Relaxed surfaces of HfTiO4 (I41/amd)

Miller indices refer to the conventional cell with roughly a = 6.8 Å, c = 6.3 Å. A slab's termination, or an adsorbate's site, needn't be the most stable one. Unless it was free, the lattice is the bulk crystal's, which may come from another functional.

A (110) slab (6 Hf, 24 O and 6 Ti atoms), relaxed in r2SCAN:
36
Lattice="5.7453 0 0 -2.2035 5.3059 0 0 0 28.8023" pbc="T T F"
O 3.926 2.566 7.387
O 1.278 0.457 7.627
Ti -1.478 4.115 8.271
Hf 2.512 1.708 8.558
O 2.665 3.747 9.209
O -0.243 3.847 9.498
O 3.776 0.802 9.776
O 1.215 1.878 10.174
Ti -0.469 1.459 10.735
Hf 1.347 4.042 10.823
O 3.128 5.206 11.648
O -0.693 2.746 11.9
O 0.215 5.138 12.186
O 2.307 3.009 12.357
Ti 2.342 1.363 13.158
Hf -1.66 4.074 13.184
O 0.853 0.83 14.051
O 3.737 1.746 14.188
O -0.194 3.564 14.578
O 2.69 4.48 14.715
Hf 5.203 1.236 15.582
Ti 1.201 3.947 15.608
O 1.236 2.301 16.409
O 3.328 0.172 16.58
O 4.236 2.564 16.865
O 0.415 0.104 17.118
Hf 2.196 1.268 17.943
Ti 4.012 3.851 18.031
O 2.328 3.432 18.592
O -0.233 4.508 18.989
O 3.786 1.463 19.267
O 0.878 1.563 19.557
Hf 1.031 3.602 20.207
Ti 5.021 1.195 20.494
O 2.265 4.853 21.138
O -0.383 2.744 21.379

A (100) slab (8 Hf, 32 O and 8 Ti atoms), relaxed in r2SCAN:
48
Lattice="6.3794 0 0 0 6.7578 0 0 0 27.7616" pbc="T T F"
O 0.753 1.689 7.623
O 5.626 5.068 7.623
O 4.313 0.421 8.695
Ti 5.671 1.689 8.655
O 4.313 2.958 8.695
O 2.066 3.8 8.695
Ti 0.709 5.068 8.655
O 2.066 6.337 8.695
Hf 2.426 1.689 8.882
Hf 3.953 5.068 8.882
O 0.302 1.689 10.149
O 6.078 5.068 10.149
O 2.673 1.689 10.899
O 3.707 5.068 10.899
O 5.201 0.372 12.211
Hf 0.754 1.689 12.179
Ti 3.979 1.689 12.184
O 5.201 3.007 12.211
O 1.179 3.751 12.211
Ti 2.4 5.068 12.184
Hf 5.626 5.068 12.179
O 1.179 6.385 12.211
O 2.785 1.689 13.513
O 3.594 5.068 13.513
O 0.404 1.689 14.249
O 5.975 5.068 14.249
O 4.368 0.372 15.551
Hf 2.436 1.689 15.583
Ti 5.59 1.689 15.578
O 4.368 3.007 15.551
O 2.011 3.751 15.551
Ti 0.79 5.068 15.578
Hf 3.944 5.068 15.583
O 2.011 6.385 15.551
O 0.517 1.689 16.863
O 5.862 5.068 16.863
O 2.888 1.689 17.613
O 3.491 5.068 17.613
Hf 0.764 1.689 18.88
Hf 5.616 5.068 18.88
O 5.256 0.421 19.067
Ti 3.899 1.689 19.107
O 5.256 2.958 19.067
O 1.124 3.8 19.067
Ti 2.481 5.068 19.107
O 1.124 6.337 19.067
O 2.437 1.689 20.139
O 3.943 5.068 20.139

A (310) slab (10 Hf, 40 O and 10 Ti atoms), relaxed in r2SCAN with the first 26 atoms held:
60
Lattice="6.3794 0 0 -3.1897 10.6851 0 0 0 27.1067" pbc="T T F"
O 5.216 2.495 11.297
O 1.164 1.779 11.536
O -0.431 7.599 11.774
Ti 2.392 0.534 11.951
Hf 5.582 0.534 11.951
O 2.758 4.155 12.127
O -2.026 9.974 12.366
O 2.026 9.259 12.604
O 0.431 4.393 12.843
Hf -2.392 8.014 13.019
Ti 0.797 8.014 13.019
O 3.621 0.949 13.196
O 2.026 6.769 13.434
O 4.353 6.053 13.673
O 5.948 1.188 13.911
Ti -0.797 4.808 14.088
Hf 2.392 4.808 14.088
O -0.431 8.429 14.264
O 4.353 3.563 14.503
O 2.026 2.848 14.741
O 3.621 8.667 14.98
Ti 0.797 1.603 15.156
Hf 3.987 1.603 15.156
O 0.431 5.223 15.333
O 2.026 0.358 15.571
O 1.164 10.327 15.81
O 2.065 10.039 7.748
O 2.084 0.355 8.036
Ti -2.643 10.183 8.558
O 3.741 6.39 8.715
Hf 0.373 9.934 8.806
O -1.481 8.776 9.037
O 0.842 7.94 9.19
Ti 2.374 6.902 9.699
O 2.489 3.273 9.765
Hf -0.969 6.911 9.903
O 3.1 10.675 10.115
O 1.218 5.647 10.229
O -1.092 4.848 10.312
O 3.666 0.055 10.67
Ti 3.884 3.685 10.768
Hf 0.798 3.75 10.961
O 3.55 7.336 11.067
O 2.829 5.486 16.04
Hf -0.798 9.072 16.146
Ti 2.495 9.137 16.339
O -0.477 2.082 16.437
O 1.092 7.974 16.795
O -1.218 7.175 16.878
O 3.279 2.147 16.992
Hf 0.969 5.912 17.203
O -2.489 9.549 17.342
Ti 4.005 5.92 17.408
O -0.842 4.882 17.916
O 1.481 4.047 18.069
Hf -0.373 2.888 18.301
O 2.639 6.432 18.391
Ti 2.643 2.64 18.549
O 1.106 1.782 19.071
O 4.314 2.783 19.359

A (112) slab (8 Hf, 32 O and 8 Ti atoms), relaxed in r2SCAN with the first 20 atoms held:
48
Lattice="5.7453 0 0 0 9.557 0 0 0 25.1905" pbc="T T F"
O 4.193 2.656 10.762
O 1.321 6.901 10.762
Hf 2.775 1.195 11.269
Ti 5.647 3.584 11.269
Ti 2.775 5.973 11.269
Hf 5.647 8.362 11.269
O 1.356 2.656 11.775
O 4.229 6.901 11.775
O 4.635 0.267 12.385
O 1.762 9.29 12.385
O 5.557 4.512 12.806
O 2.685 5.045 12.806
O 3.091 2.123 13.415
O 0.219 7.434 13.415
Ti 4.545 1.195 13.922
Hf 1.673 3.584 13.922
Hf 4.545 5.973 13.922
Ti 1.673 8.362 13.922
O 0.254 2.123 14.428
O 3.127 7.434 14.428
O 2.796 4.262 7.42
O 5.669 5.296 7.42
O 2.289 0.602 7.719
O 5.161 8.955 7.719
O 5.422 2.255 8.071
O 2.549 7.302 8.071
Ti 0.54 0.707 8.301
Hf 4.538 4.042 8.344
Hf 1.665 5.515 8.344
Ti 3.413 8.85 8.301
O 0.408 4.486 9.788
O 3.281 5.071 9.788
O 0.951 0.355 10.092
O 3.823 9.202 10.092
O 3.497 4.424 15.099
O 0.624 5.133 15.099
O 4.039 0.293 15.402
O 1.167 9.264 15.402
Hf 5.655 0.737 16.847
Hf 2.782 8.82 16.847
Ti 3.907 4.071 16.89
Ti 1.034 5.486 16.89
O 4.771 2.524 17.12
O 1.898 7.033 17.12
O 2.159 4.176 17.471
O 5.031 5.381 17.471
O 1.651 0.517 17.77
O 4.524 9.04 17.77

A (100) slab (32 Hf, 128 O and 32 Ti atoms), relaxed in r2SCAN:
192
Lattice="6.3794 0 0 0 27.0314 0 0 0 27.7616" pbc="T T F"
O 6.243 5.183 7.43
O 0.478 1.424 7.462
O 1.405 8.421 7.604
O 6.247 11.592 7.576
O 0.277 15.531 7.632
O 5.131 18.669 7.692
O 0.315 22.054 7.71
O 5.388 25.53 7.732
O 4.793 9.627 8.336
O 1.762 17.453 8.397
Ti 5.451 1.581 8.517
O 4.718 3.191 8.497
Ti 1.225 5.014 8.523
O 2.716 6.168 8.509
O 4.907 7.22 8.454
Ti 6.25 8.483 8.541
O 2.041 23.898 8.542
O 3.894 0.519 8.592
O 2.038 3.429 8.574
Hf 3.124 8.395 8.638
O 1.916 13.504 8.565
O 4.601 13.584 8.573
Ti 0.289 18.568 8.622
O 1.596 19.872 8.589
O 1.773 26.356 8.58
O 2.655 10.721 8.674
Ti 1.195 11.87 8.672
Ti 5.334 15.206 8.723
O 3.816 20.807 8.73
Ti 0.467 25.067 8.662
Hf 1.993 1.429 8.841
Hf 4.637 5.176 8.776
O 3.884 16.363 8.761
Hf 3.428 18.651 8.77
Ti 5.342 21.929 8.84
Hf 3.645 25.351 8.803
Hf 4.61 11.631 8.908
Hf 1.919 15.438 8.956
Hf 1.968 21.883 9.01
O 4.506 23.453 8.988
O 0.203 1.457 10.009
O 0.028 5.186 9.973
O 6.357 11.697 10.118
O 0.449 8.525 10.198
O 0.176 15.359 10.168
O 0.219 21.831 10.227
O 6.063 18.505 10.272
O 6.294 25.231 10.324
O 3.137 8.422 10.614
O 4.007 5.087 10.778
O 3.404 18.562 10.755
O 3.61 25.415 10.806
O 2.577 1.577 10.867
O 3.965 11.767 10.916
O 2.561 15.262 10.96
O 2.558 22.02 11.007
Hf 0.73 1.685 12.047
O 5.296 2.966 11.996
O 1.305 3.735 11.977
Ti 2.6 5.029 11.987
Hf 5.843 5.017 11.994
Ti 3.98 1.683 12.065
O 1.438 6.394 12.07
Ti 4.192 8.407 12.082
Ti 2.577 11.819 12.14
Hf 5.803 11.832 12.147
O 1.28 13.119 12.138
O 5.266 13.895 12.145
O 4.987 20.578 12.128
O 5.176 0.343 12.171
O 5.43 7.103 12.168
Hf 0.875 8.431 12.212
O 1.381 10.481 12.19
Hf 0.723 15.162 12.188
Ti 3.945 15.176 12.181
Ti 2.299 18.576 12.196
O 5.158 23.254 12.235
Ti 2.363 25.34 12.155
O 5.376 9.743 12.254
O 5.09 16.542 12.257
O 1.107 17.249 12.343
Hf 5.58 18.583 12.278
O 1.051 19.874 12.294
Hf 0.669 21.972 12.267
Ti 3.869 21.964 12.285
Hf 5.64 25.318 12.255
O 1.18 26.663 12.29
O 1.151 24.02 12.369
O 2.828 8.435 13.294
O 3.672 4.957 13.392
O 3.666 25.282 13.423
O 2.97 1.762 13.502
O 3.661 11.878 13.538
O 3.606 18.59 13.459
O 2.859 15.128 13.584
O 2.657 21.907 13.623
O 6.175 4.957 14.03
O 0.48 1.739 14.127
O 6.123 11.869 14.204
O 0.046 21.72 14.19
O 0.569 8.474 14.317
O 0.4 15.151 14.25
O 5.903 18.601 14.395
O 5.953 25.459 14.366
O 4.673 7.051 14.996
Hf 2.551 8.467 15.333
O 4.517 9.745 15.275
O 1.443 23.697 15.333
O 2.063 26.6 15.264
Ti 0.9 5.094 15.41
Hf 4.035 5.116 15.427
O 2.199 6.378 15.396
O 1.958 17.25 15.424
Hf 4.04 25.46 15.428
Hf 2.461 1.668 15.527
Ti 5.651 1.745 15.456
O 4.499 3.097 15.502
O 2.073 3.75 15.516
Hf 3.933 18.595 15.515
O 2.011 19.915 15.463
O 4.354 0.465 15.592
Ti 5.655 8.397 15.613
O 2.159 10.511 15.552
Ti 0.901 11.822 15.56
Hf 4.055 11.788 15.603
O 2.118 13.146 15.617
Hf 2.512 15.205 15.628
Ti 5.657 15.224 15.625
O 4.36 16.515 15.62
O 4.264 23.301 15.565
O 4.498 13.865 15.655
Ti 0.809 18.596 15.665
Hf 2.475 21.954 15.727
Ti 5.583 22.006 15.683
Ti 0.841 25.308 15.692
O 4.366 20.664 15.775
O 0.56 1.636 16.741
O 5.951 5.211 16.68
O 5.964 11.712 16.824
O 0.767 8.459 16.888
O 0.635 15.224 16.884
O 0.58 21.825 16.95
O 5.729 25.453 16.93
O 3.707 8.043 17.01
O 5.894 18.505 17.029
O 2.762 24.968 17.011
O 3.143 18.559 17.415
O 2.875 1.81 17.573
O 3.594 5.118 17.552
O 3.608 11.631 17.636
O 3 15.162 17.698
O 2.979 22.107 17.823
O 5.298 2.844 18.64
O 1.295 26.67 18.61
Hf 5.445 4.885 18.662
Ti 3.942 8.155 18.719
O 5.187 9.504 18.708
Ti 2.538 25.302 18.692
Hf 0.923 1.835 18.79
O 1.445 12.969 18.838
O 3.898 26.639 18.783
Hf 0.691 8.606 18.86
Hf 5.486 11.705 18.853
Hf 1.093 14.944 18.877
Hf 5.802 25.766 18.907
Ti 3.971 1.504 19.044
O 1.032 4.136 19.042
Hf 6.004 18.289 18.986
Hf 1.054 21.985 18.972
Ti 2.551 5.22 19.064
O 5.605 7.003 19.096
O 2.613 9.421 19.08
Ti 2.495 11.426 19.131
O 5.461 13.78 19.112
Ti 4.116 15.055 19.146
Ti 2.646 18.646 19.073
O 0.932 24.157 19.132
O 2.173 6.999 19.238
O 5.512 16.314 19.182
O 1.461 17.233 19.246
O 1.14 19.807 19.168
Ti 3.951 22.475 19.366
O 4.212 24.306 19.428
O 0.682 10.647 19.593
O 5.568 21.726 19.585
O 5.819 0.687 19.686
O 4.296 18.784 19.876
O 2.55 1.845 20.068
O 3.957 4.874 20.069
O 3.905 11.697 20.167
O 2.709 15.009 20.215
O 2.542 22.044 20.362
